Relaxed structures from a DFT study of Pb on Ga's site in GaN (P63mc)

They can include metastable forms and reference structures, such as a clean host or a free molecule. Learned potentials proposed many of the starting structures, and made any amorphous part.

A periodic cell (Ga149N150Pb, charge +1), relaxed in DD-r2SCAN (18.4% exact exchange):
300
Lattice="15.8551 0 0 -7.9275 13.7309 0 0 0 15.4707" pbc="T T T"
Ga 3.244 1.836 0.007
Ga 6.358 1.832 0
Ga 9.495 1.832 0
Ga 12.61 1.836 0.007
Ga -1.627 4.638 0.007
Ga 1.626 4.638 0.007
Ga 4.765 4.583 -0.001
Ga 7.927 4.58 -0.001
Ga 11.088 4.583 -0.001
Ga -3.182 7.337 0
Ga -0.001 7.338 -0.001
Ga 3.18 7.337 0
Ga 6.344 7.322 -0.001
Ga 9.51 7.322 -0.001
Ga -4.75 10.054 0
Ga 4.749 10.054 0
Ga 7.927 10.058 -0.001
Ga -6.311 12.75 0.007
Ga 6.309 12.75 0.007
Ga -3.159 12.808 -0.001
Ga 3.158 12.808 -0.001
N 3.17 1.83 1.947
N 6.343 1.832 1.944
N 9.511 1.832 1.944
N 12.684 1.83 1.947
N -1.585 4.577 1.947
N 1.584 4.577 1.947
N 4.754 4.576 1.943
N 7.927 4.578 1.942
N 11.1 4.576 1.943
N -3.174 7.324 1.944
N -0.001 7.323 1.944
N 3.172 7.324 1.944
N 6.342 7.323 1.942
N 9.512 7.323 1.942
N -4.758 10.067 1.944
N -1.587 10.069 1.943
N 1.585 10.069 1.943
N 4.756 10.067 1.944
N 7.927 10.072 1.943
N -6.342 12.817 1.947
N -3.172 12.816 1.944
N -0.001 12.816 1.943
N 3.171 12.816 1.944
N 6.34 12.817 1.947
N -0.001 1.831 2.118
Ga 1.629 0.89 2.638
Ga 4.767 0.913 2.585
Ga 7.927 0.914 2.581
Ga 11.086 0.913 2.585
Ga 14.225 0.89 2.638
Ga -0.001 3.713 2.639
Ga 3.174 3.664 2.588
Ga 6.343 3.663 2.579
Ga 9.51 3.663 2.579
Ga 12.679 3.664 2.588
Ga -1.589 6.419 2.585
Ga 1.588 6.419 2.585
Ga 4.758 6.409 2.579
Ga 7.927 6.408 2.578
Ga 11.096 6.409 2.579
Ga -3.171 9.155 2.581
Ga -0.001 9.157 2.578
Ga 3.169 9.155 2.581
Ga 6.341 9.152 2.579
Ga 9.512 9.152 2.579
Ga -4.749 11.892 2.585
Ga -1.584 11.899 2.579
Ga 1.582 11.899 2.578
Ga 4.747 11.892 2.585
Ga 7.927 11.895 2.588
N 4.756 0.916 4.525
N 7.927 0.915 4.522
N 11.097 0.916 4.525
N 3.169 3.661 4.529
N 6.341 3.662 4.522
N 9.512 3.662 4.522
N 12.685 3.661 4.529
N -1.587 6.408 4.525
N 1.585 6.408 4.525
N 4.756 6.408 4.522
N 7.927 6.408 4.521
N 11.098 6.408 4.522
N -3.171 9.154 4.522
N -0.001 9.154 4.521
N 3.17 9.154 4.522
N 6.341 9.154 4.522
N 9.512 9.154 4.522
N -4.757 11.899 4.525
N -1.586 11.9 4.521
N 1.585 11.9 4.521
N 4.756 11.899 4.525
N 7.927 11.902 4.529
N 1.594 0.91 4.559
N 14.26 0.91 4.559
N -0.001 3.672 4.559
Ga -0.001 1.831 5.174
Ga 3.181 1.834 5.176
Ga 6.344 1.832 5.158
Ga 9.509 1.832 5.158
Ga 12.673 1.834 5.176
Ga -1.594 4.585 5.176
Ga 1.593 4.585 5.176
Ga 4.76 4.579 5.158
Ga 7.927 4.578 5.156
Ga 11.094 4.579 5.158
Ga -3.174 7.325 5.158
Ga -0.001 7.326 5.159
Ga 3.173 7.325 5.158
Ga 6.342 7.323 5.156
Ga 9.511 7.323 5.156
Ga -4.757 10.066 5.158
Ga -1.586 10.07 5.157
Ga 1.584 10.07 5.157
Ga 4.755 10.066 5.158
Ga 7.927 10.065 5.158
Ga -6.34 12.805 5.176
Ga -3.169 12.814 5.159
Ga -0.001 12.815 5.157
Ga 3.168 12.814 5.159
Ga 6.339 12.805 5.176
N -0.001 1.831 7.115
N 3.173 1.832 7.114
N 6.342 1.832 7.1
N 9.511 1.832 7.1
N 12.681 1.831 7.114
N -1.588 4.579 7.114
N 1.586 4.579 7.114
N 4.758 4.578 7.1
N 7.927 4.578 7.1
N 11.096 4.578 7.1
N -3.173 7.324 7.1
N -0.001 7.325 7.101
N 3.172 7.324 7.1
N 6.342 7.323 7.1
N 9.512 7.323 7.1
N -4.758 10.068 7.1
N -1.586 10.069 7.1
N 1.585 10.069 7.1
N 4.756 10.068 7.1
N 7.927 10.067 7.1
N -6.342 12.813 7.114
N -3.171 12.815 7.101
N -0.001 12.816 7.1
N 3.169 12.815 7.101
N 6.341 12.813 7.114
Ga 1.586 0.915 7.743
Ga 4.762 0.913 7.736
Ga 7.927 0.915 7.733
Ga 11.092 0.913 7.736
Ga 14.267 0.915 7.743
Ga -0.001 3.664 7.743
Ga 3.176 3.665 7.737
Ga 6.343 3.662 7.734
Ga 9.511 3.662 7.734
Ga 12.677 3.665 7.737
Ga -1.587 6.414 7.736
Ga 1.586 6.414 7.736
Ga 4.757 6.409 7.734
Ga 7.927 6.408 7.734
Ga 11.096 6.409 7.734
Ga -3.171 9.154 7.733
Ga -0.001 9.156 7.734
Ga 3.17 9.154 7.733
Ga 6.341 9.152 7.734
Ga 9.513 9.152 7.734
Ga -4.752 11.896 7.736
Ga -1.585 11.899 7.734
Ga 1.583 11.899 7.734
Ga 4.751 11.896 7.736
Ga 7.927 11.893 7.737
N 1.586 0.915 9.692
N 4.761 0.913 9.678
N 7.927 0.915 9.677
N 11.092 0.913 9.678
N 14.268 0.915 9.692
N -0.001 3.663 9.692
N 3.176 3.665 9.679
N 6.342 3.662 9.678
N 9.511 3.662 9.678
N 12.678 3.665 9.679
N -1.587 6.414 9.678
N 1.585 6.414 9.678
N 4.757 6.408 9.678
N 7.927 6.408 9.678
N 11.097 6.408 9.678
N -3.171 9.155 9.677
N -0.001 9.155 9.678
N 3.169 9.155 9.677
N 6.341 9.153 9.678
N 9.512 9.153 9.678
N -4.752 11.897 9.678
N -1.585 11.9 9.678
N 1.584 11.9 9.678
N 4.751 11.897 9.678
N 7.927 11.894 9.679
Ga -0.001 1.831 10.314
Ga 3.182 1.835 10.299
Ga 6.345 1.832 10.309
Ga 9.508 1.832 10.309
Ga 12.671 1.835 10.299
Ga -1.596 4.586 10.299
Ga 1.594 4.586 10.299
Ga 4.761 4.58 10.312
Ga 7.927 4.578 10.311
Ga 11.093 4.58 10.312
Ga -3.175 7.326 10.309
Ga -0.001 7.327 10.31
Ga 3.173 7.326 10.309
Ga 6.342 7.323 10.311
Ga 9.511 7.323 10.311
Ga -4.756 10.065 10.309
Ga -1.586 10.07 10.31
Ga 1.584 10.07 10.31
Ga 4.755 10.065 10.309
Ga 7.927 10.063 10.312
Ga -6.34 12.803 10.299
Ga -3.168 12.814 10.31
Ga -0.001 12.815 10.31
Ga 3.167 12.814 10.31
Ga 6.339 12.803 10.299
N 3.187 1.837 12.245
N 12.667 1.837 12.245
N -1.6 4.588 12.245
N 1.598 4.588 12.245
N -6.34 12.798 12.245
N 6.338 12.798 12.245
N -0.001 1.831 12.292
N 6.346 1.833 12.254
N 9.508 1.833 12.254
N 4.759 4.579 12.259
N 7.927 4.578 12.256
N 11.095 4.579 12.259
N -3.176 7.326 12.254
N -0.001 7.325 12.256
N 3.175 7.326 12.254
N 6.342 7.323 12.256
N 9.511 7.323 12.256
N -4.757 10.064 12.254
N -1.586 10.069 12.255
N 1.585 10.069 12.255
N 4.756 10.064 12.254
N 7.927 10.066 12.259
N -3.17 12.815 12.256
N -0.001 12.816 12.255
N 3.169 12.815 12.256
Ga 1.62 0.895 12.825
Ga 14.233 0.895 12.825
Ga -0.001 3.703 12.825
Ga 4.77 0.913 12.884
Ga 7.927 0.914 12.887
Ga 11.084 0.913 12.884
Ga 3.176 3.665 12.884
Ga 6.345 3.662 12.889
Ga 9.509 3.662 12.889
Ga 12.677 3.665 12.884
Ga -1.591 6.421 12.884
Ga 1.59 6.421 12.884
Ga 4.758 6.41 12.889
Ga 7.927 6.408 12.889
Ga 11.096 6.41 12.889
Ga -3.171 9.155 12.887
Ga -0.001 9.158 12.889
Ga 3.169 9.155 12.887
Ga 6.34 9.151 12.889
Ga 9.513 9.151 12.889
Ga -4.748 11.889 12.884
Ga -1.583 11.898 12.889
Ga 1.582 11.898 12.889
Ga 4.747 11.889 12.884
Ga 7.927 11.893 12.884
N 1.728 0.833 14.779
N 14.125 0.833 14.779
N 4.786 0.908 14.831
N 7.927 0.912 14.832
N 11.067 0.908 14.831
N 3.167 3.66 14.837
N 6.343 3.661 14.835
N 9.511 3.661 14.835
N 12.686 3.66 14.837
N -0.001 3.827 14.779
N -1.595 6.438 14.831
N 1.594 6.438 14.831
N 4.756 6.409 14.835
N 7.927 6.408 14.834
N 11.097 6.409 14.835
N -3.169 9.156 14.832
N -0.001 9.159 14.834
N 3.167 9.156 14.832
N 6.34 9.153 14.835
N 9.513 9.153 14.835
N -4.736 11.877 14.831
N -1.582 11.898 14.834
N 1.58 11.898 14.834
N 4.734 11.877 14.831
N 7.927 11.904 14.837
Pb -0.001 1.831 15.466
Ga -1.585 10.07 15.469
Ga 1.583 10.07 15.469
Ga -0.001 12.814 15.469

A periodic cell (Ga149N150Pb, net moment 1 μB), relaxed in DD-r2SCAN (18.4% exact exchange):
300
Lattice="15.8551 0 0 -7.9275 13.7309 0 0 0 15.4707" pbc="T T T"
Ga -0.004 1.829 -0.001
Ga 3.158 1.846 0.001
Ga 9.524 1.846 0.001
Ga 12.687 1.829 -0.001
Ga 1.592 4.559 0.001
Ga 11.09 4.559 0.001
Pb -1.586 10.069 0.015
Ga 4.775 10.072 0.001
Ga 7.907 10.072 0.001
Ga 6.341 12.819 -0.001
N -0.002 1.83 1.944
N 3.167 1.833 1.947
N 6.341 1.831 1.943
N 9.516 1.833 1.947
N 12.685 1.83 1.944
N -1.586 4.579 1.944
N 1.585 4.573 1.947
N 4.755 4.577 1.943
N 7.928 4.577 1.943
N 11.098 4.573 1.947
N -3.176 7.323 1.947
N 0.003 7.324 1.947
N 3.171 7.323 1.943
N 6.341 7.324 1.943
N 9.512 7.323 1.943
N -4.759 10.066 1.947
N 1.587 10.066 1.947
N 4.76 10.072 1.947
N 7.923 10.072 1.947
N -6.341 12.814 1.944
N -3.169 12.819 1.947
N -0.003 12.819 1.947
N 3.168 12.814 1.944
N 6.341 12.817 1.944
N -1.586 10.069 2.253
Ga 1.583 0.915 2.578
Ga 4.753 0.923 2.581
Ga 7.93 0.923 2.581
Ga 11.099 0.915 2.578
Ga 14.269 0.915 2.579
Ga -0.001 3.66 2.578
Ga 3.171 3.662 2.581
Ga 6.341 3.663 2.576
Ga 9.512 3.662 2.581
Ga 12.684 3.66 2.578
Ga -1.586 6.41 2.582
Ga 1.59 6.402 2.581
Ga 4.757 6.407 2.576
Ga 7.926 6.407 2.576
Ga 11.093 6.402 2.581
Ga -3.208 9.133 2.649
Ga 0.036 9.133 2.649
Ga 3.178 9.153 2.581
Ga 6.341 9.153 2.581
Ga 9.505 9.153 2.581
Ga -4.755 11.899 2.582
Ga -1.586 11.943 2.649
Ga 1.583 11.899 2.582
Ga 4.756 11.901 2.578
Ga 7.926 11.901 2.578
N 1.584 0.916 4.522
N 4.753 0.92 4.525
N 7.929 0.92 4.525
N 11.099 0.916 4.522
N 14.269 0.915 4.522
N -0.001 3.66 4.522
N 3.172 3.662 4.524
N 6.341 3.663 4.521
N 9.511 3.662 4.524
N 12.683 3.66 4.522
N -1.586 6.409 4.529
N 1.587 6.404 4.525
N 4.757 6.407 4.521
N 7.926 6.407 4.521
N 11.096 6.404 4.525
N 3.175 9.154 4.525
N 6.341 9.153 4.524
N 9.508 9.154 4.525
N -4.756 11.9 4.529
N 1.584 11.9 4.529
N 4.757 11.901 4.522
N 7.926 11.901 4.522
N -3.195 9.141 4.579
N 0.023 9.141 4.579
N -1.586 11.927 4.579
Ga -0.001 1.83 5.156
Ga 3.168 1.833 5.157
Ga 6.341 1.833 5.156
Ga 9.515 1.833 5.157
Ga 12.684 1.83 5.156
Ga -1.586 4.574 5.155
Ga 1.586 4.574 5.157
Ga 4.757 4.578 5.156
Ga 7.926 4.578 5.156
Ga 11.097 4.574 5.157
Ga -3.177 7.31 5.178
Ga 0.004 7.31 5.178
Ga 3.173 7.322 5.156
Ga 6.341 7.322 5.156
Ga 9.51 7.322 5.156
Ga -4.771 10.072 5.178
Ga -1.586 10.069 5.152
Ga 1.599 10.072 5.178
Ga 4.759 10.07 5.157
Ga 7.924 10.07 5.157
Ga -6.345 12.817 5.155
Ga -3.181 12.826 5.178
Ga 0.008 12.826 5.178
Ga 3.173 12.817 5.155
Ga 6.341 12.816 5.156
N -0.001 1.83 7.1
N 3.168 1.832 7.1
N 6.341 1.833 7.099
N 9.515 1.832 7.1
N 12.684 1.83 7.1
N -1.586 4.572 7.098
N 1.585 4.575 7.1
N 4.756 4.577 7.1
N 7.927 4.577 7.1
N 11.098 4.575 7.1
N -3.173 7.316 7.117
N 0.001 7.316 7.117
N 3.173 7.322 7.099
N 6.341 7.323 7.1
N 9.51 7.322 7.099
N -4.764 10.071 7.117
N -1.586 10.069 7.105
N 1.591 10.071 7.117
N 4.758 10.071 7.1
N 7.925 10.071 7.1
N -6.347 12.818 7.098
N -3.177 12.82 7.117
N 0.004 12.82 7.117
N 3.175 12.818 7.098
N 6.341 12.816 7.1
Ga 1.584 0.916 7.734
Ga 4.755 0.923 7.736
Ga 7.928 0.923 7.736
Ga 11.099 0.916 7.734
Ga 14.269 0.915 7.734
Ga -0.001 3.66 7.734
Ga 3.171 3.662 7.734
Ga 6.341 3.663 7.735
Ga 9.512 3.662 7.734
Ga 12.683 3.66 7.734
Ga -1.586 6.399 7.736
Ga 1.591 6.403 7.736
Ga 4.757 6.407 7.735
Ga 7.926 6.407 7.735
Ga 11.092 6.403 7.736
Ga -3.171 9.154 7.735
Ga -0.001 9.154 7.735
Ga 3.177 9.151 7.736
Ga 6.341 9.154 7.734
Ga 9.506 9.151 7.736
Ga -4.765 11.905 7.736
Ga -1.586 11.9 7.735
Ga 1.592 11.905 7.736
Ga 4.757 11.901 7.734
Ga 7.926 11.901 7.734
N 1.584 0.916 9.678
N 4.755 0.924 9.676
N 7.927 0.924 9.676
N 11.099 0.916 9.678
N 14.269 0.915 9.679
N 0 3.66 9.678
N 3.171 3.662 9.677
N 6.341 3.663 9.678
N 9.512 3.662 9.677
N 12.683 3.66 9.678
N -1.586 6.398 9.673
N 1.592 6.403 9.676
N 4.757 6.407 9.678
N 7.926 6.407 9.678
N 11.091 6.403 9.676
N -3.173 9.153 9.683
N 0.001 9.153 9.683
N 3.178 9.15 9.676
N 6.341 9.153 9.677
N 9.505 9.15 9.676
N -4.765 11.905 9.673
N -1.586 11.902 9.683
N 1.593 11.905 9.673
N 4.757 11.901 9.678
N 7.926 11.901 9.678
Ga -0.001 1.831 10.312
Ga 3.168 1.833 10.311
Ga 6.341 1.834 10.313
Ga 9.515 1.833 10.311
Ga 12.684 1.831 10.312
Ga -1.586 4.572 10.314
Ga 1.586 4.574 10.311
Ga 4.756 4.577 10.312
Ga 7.927 4.577 10.312
Ga 11.097 4.574 10.311
Ga -3.173 7.311 10.295
Ga 0.001 7.311 10.295
Ga 3.173 7.322 10.313
Ga 6.341 7.323 10.312
Ga 9.51 7.322 10.313
Ga -4.768 10.074 10.295
Ga -1.586 10.069 10.315
Ga 1.596 10.074 10.295
Ga 4.759 10.07 10.311
Ga 7.924 10.07 10.311
Ga -6.347 12.818 10.314
Ga -3.181 12.823 10.295
Ga 0.009 12.823 10.295
Ga 3.175 12.818 10.314
Ga 6.341 12.816 10.312
N -3.174 7.299 12.231
N 0.002 7.299 12.231
N -4.779 10.079 12.231
N 1.607 10.079 12.231
N -3.191 12.829 12.231
N 0.019 12.829 12.231
N -0.002 1.83 12.257
N 3.166 1.834 12.254
N 6.341 1.832 12.257
N 9.517 1.834 12.254
N 12.685 1.83 12.257
N -1.586 4.571 12.259
N 1.585 4.571 12.254
N 4.756 4.577 12.256
N 7.927 4.577 12.256
N 11.097 4.571 12.254
N 3.171 7.323 12.257
N 6.341 7.323 12.256
N 9.512 7.323 12.257
N -1.586 10.069 12.279
N 4.761 10.072 12.254
N 7.922 10.072 12.254
N -6.347 12.818 12.259
N 3.175 12.818 12.259
N 6.341 12.817 12.257
Ga -3.211 9.131 12.83
Ga 0.039 9.131 12.83
Ga -1.586 11.946 12.83
Ga 1.583 0.917 12.891
Ga 4.751 0.923 12.888
Ga 7.932 0.923 12.888
Ga 11.099 0.917 12.891
Ga 14.269 0.915 12.89
Ga 0 3.66 12.891
Ga 3.171 3.662 12.89
Ga 6.341 3.663 12.891
Ga 9.512 3.662 12.89
Ga 12.683 3.66 12.891
Ga -1.586 6.405 12.883
Ga 1.589 6.4 12.888
Ga 4.757 6.407 12.891
Ga 7.926 6.407 12.891
Ga 11.094 6.4 12.888
Ga 3.179 9.155 12.888
Ga 6.341 9.154 12.89
Ga 9.503 9.155 12.888
Ga -4.76 11.902 12.883
Ga 1.588 11.902 12.883
Ga 4.758 11.9 12.891
Ga 7.925 11.9 12.891
N -3.392 9.027 14.737
N 0.22 9.027 14.737
N -1.586 12.155 14.737
N 1.582 0.917 14.837
N 11.101 0.917 14.837
N 14.269 0.915 14.835
N 4.736 0.959 14.832
N 7.947 0.959 14.832
N -0.001 3.658 14.837
N 3.173 3.663 14.833
N 6.341 3.668 14.835
N 9.51 3.663 14.833
N 12.684 3.658 14.837
N -1.586 6.408 14.835
N 1.613 6.369 14.832
N 4.762 6.405 14.835
N 7.921 6.405 14.835
N 11.07 6.369 14.832
N 3.218 9.149 14.832
N 9.465 9.149 14.832
N 6.341 9.151 14.833
N -4.757 11.9 14.835
N 1.585 11.9 14.835
N 4.759 11.902 14.837
N 7.924 11.902 14.837
Ga 6.341 1.841 15.466
Ga -1.586 4.572 15.469
Ga 4.756 4.577 15.468
Ga 7.926 4.577 15.468
Ga -3.209 7.269 15.469
Ga 0.037 7.269 15.469
Ga 3.179 7.318 15.466
Ga 6.341 7.323 15.468
Ga 9.504 7.318 15.466
Ga -4.823 10.064 15.469
Ga 1.65 10.064 15.469
Ga -6.347 12.818 15.469
Ga 3.175 12.818 15.469
Ga -3.199 12.875 15.469
Ga 0.027 12.875 15.469

A periodic cell (Ga149N150Pb, charge -1), relaxed in DD-r2SCAN (18.4% exact exchange):
300
Lattice="15.8551 0 0 -7.9275 13.7309 0 0 0 15.4707" pbc="T T T"
Ga -0.001 1.831 0
Ga 6.339 1.828 -0.002
Ga 9.515 1.828 -0.002
Ga -3.168 7.322 -0.002
Ga -0.001 7.324 0.002
Ga 3.166 7.322 -0.002
Ga -4.756 10.073 -0.002
Ga 4.755 10.073 -0.002
Ga -3.171 12.815 0.002
Ga 3.17 12.815 0.002
Ga 7.927 4.534 0.095
Ga 6.304 7.345 0.095
Ga 9.55 7.345 0.095
N -0.001 1.831 1.944
N 3.168 1.83 1.943
N 6.334 1.818 1.945
N 9.519 1.818 1.945
N 12.686 1.83 1.943
N -1.584 4.576 1.943
N 1.582 4.576 1.943
N 4.756 4.577 1.95
N 11.098 4.577 1.95
N -3.157 7.323 1.945
N -0.001 7.325 1.945
N 3.156 7.324 1.945
N -4.75 10.082 1.945
N -1.584 10.071 1.942
N 1.583 10.071 1.942
N 4.748 10.082 1.945
N 7.927 10.069 1.95
N -6.343 12.818 1.943
N -3.17 12.815 1.945
N -0.001 12.813 1.942
N 3.168 12.815 1.945
N 6.341 12.818 1.943
N 7.927 4.503 2.033
N 6.277 7.361 2.033
N 9.577 7.361 2.033
Ga 7.927 6.408 2.474
Ga 1.584 0.916 2.578
Ga 4.752 0.911 2.577
Ga 7.927 0.914 2.574
Ga 11.101 0.911 2.577
Ga 14.27 0.916 2.578
Ga 6.327 3.641 2.608
Ga 9.526 3.641 2.608
Ga -0.001 3.661 2.578
Ga 3.169 3.661 2.574
Ga 12.685 3.661 2.574
Ga -1.58 6.407 2.577
Ga 1.579 6.407 2.577
Ga 4.731 6.406 2.608
Ga 11.123 6.406 2.608
Ga -3.17 9.155 2.574
Ga -0.001 9.155 2.577
Ga 3.169 9.155 2.574
Ga 6.33 9.177 2.608
Ga 9.523 9.177 2.608
Ga -4.755 11.906 2.577
Ga -1.585 11.9 2.577
Ga 1.584 11.9 2.577
Ga 4.754 11.906 2.577
Ga 7.927 11.902 2.574
N 1.584 0.916 4.522
N 4.752 0.913 4.521
N 7.927 0.912 4.519
N 11.101 0.913 4.521
N 14.27 0.916 4.522
N -0.001 3.66 4.522
N 3.163 3.657 4.517
N 6.329 3.652 4.545
N 9.525 3.652 4.545
N 12.691 3.657 4.517
N -1.582 6.406 4.521
N 1.581 6.406 4.521
N 4.741 6.402 4.544
N 7.927 6.408 4.485
N 11.113 6.402 4.545
N -3.168 9.156 4.519
N -0.001 9.154 4.522
N 3.167 9.156 4.519
N 6.339 9.17 4.544
N 9.515 9.17 4.544
N -4.756 11.905 4.521
N -1.586 11.9 4.522
N 1.584 11.9 4.522
N 4.755 11.905 4.521
N 7.927 11.909 4.517
Ga 7.927 4.588 5.134
Ga 6.351 7.318 5.134
Ga 9.503 7.318 5.134
Ga -0.001 1.831 5.156
Ga 3.169 1.83 5.155
Ga 6.34 1.822 5.158
Ga 9.513 1.822 5.158
Ga 12.685 1.83 5.155
Ga -1.585 4.576 5.155
Ga 1.583 4.576 5.155
Ga 4.745 4.571 5.158
Ga 11.109 4.571 5.158
Ga -3.164 7.327 5.158
Ga -0.001 7.323 5.156
Ga 3.162 7.327 5.158
Ga -4.75 10.075 5.158
Ga -1.585 10.07 5.156
Ga 1.584 10.07 5.156
Ga 4.749 10.075 5.158
Ga 7.927 10.082 5.158
Ga -6.343 12.817 5.155
Ga -3.172 12.816 5.156
Ga -0.001 12.815 5.156
Ga 3.17 12.816 5.156
Ga 6.341 12.817 5.155
N -0.001 1.831 7.101
N 3.169 1.83 7.099
N 6.341 1.818 7.096
N 9.513 1.818 7.096
N 12.685 1.83 7.099
N -1.584 4.577 7.099
N 1.583 4.577 7.099
N 4.744 4.57 7.09
N 7.927 4.576 7.088
N 11.11 4.57 7.09
N -3.161 7.329 7.096
N -0.001 7.324 7.099
N 3.159 7.329 7.096
N 6.341 7.324 7.088
N 9.513 7.324 7.088
N -4.747 10.076 7.096
N -1.584 10.071 7.1
N 1.583 10.071 7.1
N 4.745 10.076 7.096
N 7.927 10.083 7.09
N -6.342 12.817 7.099
N -3.171 12.815 7.099
N -0.001 12.813 7.1
N 3.169 12.815 7.099
N 6.341 12.817 7.099
Ga 1.585 0.915 7.735
Ga 4.755 0.914 7.735
Ga 7.927 0.913 7.737
Ga 11.099 0.914 7.735
Ga 14.269 0.915 7.735
Ga -0.001 3.662 7.735
Ga 3.167 3.66 7.737
Ga 6.334 3.656 7.707
Ga 9.52 3.656 7.707
Ga 12.687 3.66 7.737
Ga -1.584 6.408 7.735
Ga 1.583 6.408 7.735
Ga 4.747 6.404 7.707
Ga 7.927 6.408 7.729
Ga 11.106 6.404 7.707
Ga -3.17 9.155 7.737
Ga -0.001 9.154 7.735
Ga 3.168 9.155 7.737
Ga 6.341 9.163 7.707
Ga 9.513 9.163 7.707
Ga -4.756 11.902 7.735
Ga -1.586 11.9 7.735
Ga 1.585 11.9 7.735
Ga 4.755 11.902 7.735
Ga 7.927 11.904 7.737
N 6.316 3.646 9.636
N 9.537 3.646 9.636
N 4.73 6.394 9.636
N 11.124 6.394 9.636
N 6.341 9.183 9.636
N 9.513 9.183 9.636
N 1.584 0.916 9.679
N 4.751 0.912 9.676
N 7.927 0.915 9.68
N 11.102 0.912 9.676
N 14.27 0.916 9.679
N -0.001 3.661 9.679
N 3.163 3.658 9.68
N 12.69 3.658 9.68
N -1.581 6.406 9.676
N 1.58 6.406 9.676
N 7.927 6.408 9.685
N -3.171 9.154 9.68
N -0.001 9.154 9.679
N 3.17 9.154 9.68
N -4.757 11.906 9.676
N -1.586 11.9 9.679
N 1.585 11.9 9.679
N 4.755 11.906 9.676
N 7.927 11.908 9.68
Ga 7.927 4.531 10.25
Ga 6.301 7.347 10.25
Ga 9.553 7.347 10.25
Ga -0.001 1.831 10.312
Ga 3.17 1.83 10.314
Ga 6.338 1.831 10.312
Ga 9.516 1.831 10.312
Ga 12.684 1.83 10.314
Ga -1.585 4.577 10.314
Ga 1.584 4.577 10.314
Ga 4.757 4.578 10.3
Ga 11.097 4.578 10.3
Ga -3.17 7.32 10.312
Ga -0.001 7.323 10.313
Ga 3.169 7.32 10.312
Ga -4.759 10.072 10.312
Ga -1.587 10.069 10.314
Ga 1.585 10.069 10.314
Ga 4.758 10.072 10.312
Ga 7.927 10.068 10.3
Ga -6.342 12.817 10.314
Ga -3.172 12.816 10.313
Ga -0.001 12.816 10.314
Ga 3.171 12.816 10.313
Ga 6.341 12.817 10.314
N 7.927 4.272 12.116
N 6.078 7.476 12.116
N 9.776 7.476 12.116
N -0.001 1.831 12.256
N 3.165 1.83 12.259
N 6.314 1.779 12.254
N 9.539 1.779 12.254
N 12.689 1.83 12.259
N -1.582 4.573 12.259
N 1.581 4.573 12.259
N 4.756 4.577 12.252
N 11.097 4.577 12.252
N -3.113 7.326 12.254
N -0.001 7.326 12.256
N 3.112 7.326 12.254
N -4.726 10.119 12.254
N -1.58 10.073 12.257
N 1.579 10.073 12.257
N 4.724 10.119 12.254
N 7.927 10.069 12.252
N -6.344 12.821 12.259
N -3.17 12.814 12.256
N -0.001 12.809 12.257
N 3.168 12.814 12.256
N 6.343 12.821 12.259
Ga 1.581 0.918 12.892
Ga 4.743 0.9 12.894
Ga 7.927 0.911 12.883
Ga 11.111 0.9 12.894
Ga 14.273 0.918 12.892
Ga 6.33 3.609 12.878
Ga 9.523 3.609 12.878
Ga -0.001 3.657 12.892
Ga 3.172 3.663 12.888
Ga 12.681 3.663 12.888
Ga -1.566 6.404 12.894
Ga 1.565 6.404 12.894
Ga 4.705 6.425 12.878
Ga 11.149 6.425 12.878
Ga -3.168 9.156 12.883
Ga -0.001 9.154 12.889
Ga 3.166 9.156 12.883
Ga 6.301 9.19 12.878
Ga 9.553 9.19 12.878
Ga -4.75 11.919 12.894
Ga -1.586 11.9 12.889
Ga 1.585 11.9 12.889
Ga 4.749 11.919 12.894
Ga 7.927 11.898 12.888
Pb 7.927 6.408 12.981
N 1.583 0.916 14.837
N 4.751 0.912 14.84
N 7.927 0.915 14.834
N 11.103 0.912 14.84
N 14.271 0.916 14.837
N -0.001 3.66 14.837
N 3.174 3.664 14.836
N 6.346 3.658 14.835
N 9.507 3.658 14.835
N 12.68 3.664 14.836
N -1.581 6.405 14.84
N 1.58 6.405 14.84
N 4.755 6.414 14.835
N 11.099 6.414 14.835
N -3.171 9.155 14.834
N -0.001 9.153 14.836
N 3.169 9.155 14.834
N 6.336 9.152 14.835
N 9.518 9.152 14.835
N -4.757 11.906 14.84
N -1.587 11.901 14.836
N 1.586 11.901 14.836
N 4.756 11.906 14.84
N 7.927 11.896 14.836
N 7.927 6.408 15.423
Ga 3.17 1.833 15.469
Ga 12.684 1.833 15.469
Ga -1.587 4.576 15.469
Ga 1.586 4.576 15.469
Ga 4.766 4.583 15.469
Ga 11.088 4.583 15.469
Ga -1.586 10.069 15.467
Ga 1.585 10.069 15.467
Ga 7.927 10.058 15.469
Ga -6.344 12.815 15.469
Ga -0.001 12.816 15.467
Ga 6.343 12.815 15.469
